Relaxed structures from a DFT study of a free-standing (11-20) film of 10 cation layers cut from wurtzite (P63mc) ZnO; with 1 × (O added as a peroxide) on each face per 29 Å² cell

They can include metastable forms, forms that only their symmetry keeps from distorting, and reference structures, such as a clean host or a free molecule. Many lattices were held, and may come from another functional. Learned potentials proposed many of the starting structures, and made any amorphous part.

A film (22 O and 20 Zn atoms), relaxed in r2SCAN+rVV10:
42
Lattice="5.2 0 0 0 5.5957 0 0 0 29.7" pbc="T T F"
O 4.14 3.32 6.986
O 0.028 4.304 7.341
O 1.789 1.75 7.56
Zn 5.123 1.786 7.6
Zn 2.259 3.589 7.613
Zn 2.53 0.951 9.139
O 4.495 0.974 9.239
Zn 0.008 4.738 9.238
O 2.021 4.657 9.215
O 1.956 1.866 10.818
Zn 5.189 1.892 10.829
Zn 2.602 3.72 10.826
O 4.58 3.762 10.793
Zn 2.587 0.931 12.42
O 4.563 0.946 12.433
O 1.968 4.661 12.434
Zn 5.194 4.681 12.43
O 1.965 1.862 14.042
Zn 5.19 1.874 14.049
Zn 2.588 3.725 14.048
O 4.565 3.738 14.035
Zn 2.591 0.926 15.651
O 4.565 0.937 15.658
O 1.965 4.657 15.665
Zn 5.189 4.669 15.653
O 1.964 1.854 17.267
Zn 5.189 1.868 17.281
Zn 2.595 3.714 17.27
O 4.569 3.734 17.266
Zn 2.591 0.907 18.872
O 4.558 0.934 18.882
O 1.981 4.633 18.907
Zn 0.003 4.675 18.874
O 1.897 1.826 20.461
Zn 2.609 3.657 20.462
O 4.622 3.738 20.486
Zn 5.133 1.848 20.562
Zn 2.526 1.014 22.1
O 4.392 1.049 22.141
Zn 4.861 4.806 22.088
O 2.63 4.092 22.359
O 1.542 5.075 22.714

A film (22 O and 20 Zn atoms), relaxed in r2SCAN+rVV10:
42
Lattice="5.2 0 0 0 5.5957 0 0 0 29.9" pbc="T T F"
O 4.138 3.312 7.015
O 0.026 4.296 7.368
O 1.789 1.742 7.584
Zn 5.123 1.777 7.627
Zn 2.255 3.582 7.635
Zn 2.529 0.945 9.166
O 2.019 4.649 9.24
O 4.494 0.967 9.268
Zn 0.005 4.73 9.266
O 1.955 1.858 10.848
O 4.578 3.756 10.823
Zn 5.188 1.885 10.858
Zn 2.598 3.714 10.854
Zn 2.586 0.927 12.454
O 4.562 0.942 12.466
O 1.967 4.655 12.464
Zn 5.193 4.676 12.461
O 1.965 1.857 14.079
Zn 5.19 1.871 14.081
Zn 2.587 3.722 14.081
O 4.564 3.736 14.069
Zn 2.587 0.924 15.696
O 4.564 0.94 15.696
O 1.965 4.654 15.696
Zn 5.19 4.671 15.683
O 1.965 1.853 17.314
Zn 5.19 1.882 17.306
Zn 2.592 3.719 17.315
O 4.569 3.746 17.304
Zn 2.576 0.913 18.938
O 4.553 0.966 18.928
O 1.986 4.636 18.937
Zn 0.019 4.709 18.888
O 1.904 1.835 20.544
Zn 5.15 1.932 20.524
O 4.589 3.826 20.523
Zn 2.617 3.682 20.586
Zn 2.408 0.775 22.137
Zn 0.181 4.577 22.075
O 4.23 1.509 22.208
O 2.088 4.515 22.216
O 0.089 0.695 22.885
